Relaxed surfaces of TlNdTe4 (P4/nbm)

Miller indices refer to the conventional cell with roughly a = 6.9 Å, c = 8.5 Å. A slab's termination, or an adsorbate's site, needn't be the most stable one. Unless it was free, the lattice is the bulk crystal's, which may come from another functional.

A (310) slab (16 Nd, 64 Te and 16 Tl atoms), relaxed in r2SCAN+rVV10 with the first 32 atoms held:
96
Lattice="8.5299 0 0 0 21.8634 0 0 0 31.763" pbc="T T F"
Te 6.172 3.749 12.757
Te 2.358 14.68 12.757
Te 6.172 7.498 13.071
Te 2.358 18.429 13.071
Te 6.172 9.993 14.319
Te 2.358 20.925 14.319
Te 2.358 2.81 14.634
Te 6.172 13.742 14.634
Tl 0 5.466 14.788
Nd 4.265 5.466 14.788
Tl 0 16.398 14.788
Nd 4.265 16.398 14.788
Te 2.358 8.121 14.943
Te 6.172 19.053 14.943
Te 6.172 0.939 15.258
Te 2.358 11.87 15.258
Te 6.172 3.434 16.505
Te 2.358 14.366 16.505
Te 6.172 7.183 16.82
Te 2.358 18.115 16.82
Tl 0 9.839 16.975
Nd 4.265 9.839 16.975
Tl 0 20.77 16.975
Nd 4.265 20.77 16.975
Te 2.358 1.562 17.129
Te 6.172 12.494 17.129
Te 2.358 5.311 17.444
Te 6.172 16.243 17.444
Te 2.358 7.807 18.692
Te 6.172 18.738 18.692
Te 6.172 0.624 19.006
Te 2.358 11.556 19.006
Te 5.114 6.228 7.268
Te 3.416 17.159 7.268
Te 2.424 0.761 8.002
Te 2.476 5.992 8.021
Te 6.106 11.693 8.002
Te 6.054 16.924 8.021
Tl 0.098 3.034 8.411
Tl 8.432 13.966 8.411
Nd 4.194 3.376 8.572
Nd 4.336 14.308 8.572
Te 2.335 9.583 8.666
Te 6.194 20.514 8.666
Te 6.207 1.183 9.856
Te 2.323 12.115 9.856
Te 6.177 5.04 10.265
Nd 4.205 7.605 10.345
Te 2.353 15.972 10.265
Nd 4.325 18.536 10.345
Tl 0.039 7.897 10.391
Te 6.104 10.3 10.42
Tl 8.491 18.828 10.391
Te 2.426 21.232 10.42
Te 2.241 3.166 10.979
Te 6.289 14.097 10.979
Te 2.302 5.681 12.156
Te 6.228 16.613 12.156
Te 2.363 9.337 12.421
Te 6.167 20.268 12.421
Nd 4.273 1.089 12.583
Nd 4.257 12.021 12.583
Tl 8.497 1.033 12.655
Tl 0.033 11.965 12.655
Tl 8.497 3.339 19.108
Tl 0.033 14.271 19.108
Nd 4.273 3.283 19.18
Nd 4.257 14.215 19.18
Te 6.167 5.968 19.342
Te 2.363 16.899 19.342
Te 6.228 9.623 19.607
Te 2.302 20.555 19.607
Te 2.241 1.207 20.784
Te 6.289 12.139 20.784
Te 2.426 5.005 21.343
Te 6.104 15.936 21.343
Tl 8.491 7.408 21.372
Nd 4.325 7.7 21.418
Tl 0.039 18.34 21.372
Nd 4.205 18.631 21.418
Te 2.353 10.264 21.498
Te 6.177 21.196 21.498
Te 6.207 3.19 21.907
Te 2.323 14.122 21.907
Te 6.194 5.722 23.097
Te 2.335 16.653 23.097
Nd 4.194 0.997 23.191
Nd 4.336 11.928 23.191
Tl 0.098 1.338 23.352
Tl 8.432 12.27 23.352
Te 6.054 9.312 23.742
Te 2.476 20.244 23.742
Te 2.424 3.612 23.761
Te 6.106 14.543 23.761
Te 3.416 9.077 24.495
Te 5.114 20.008 24.495
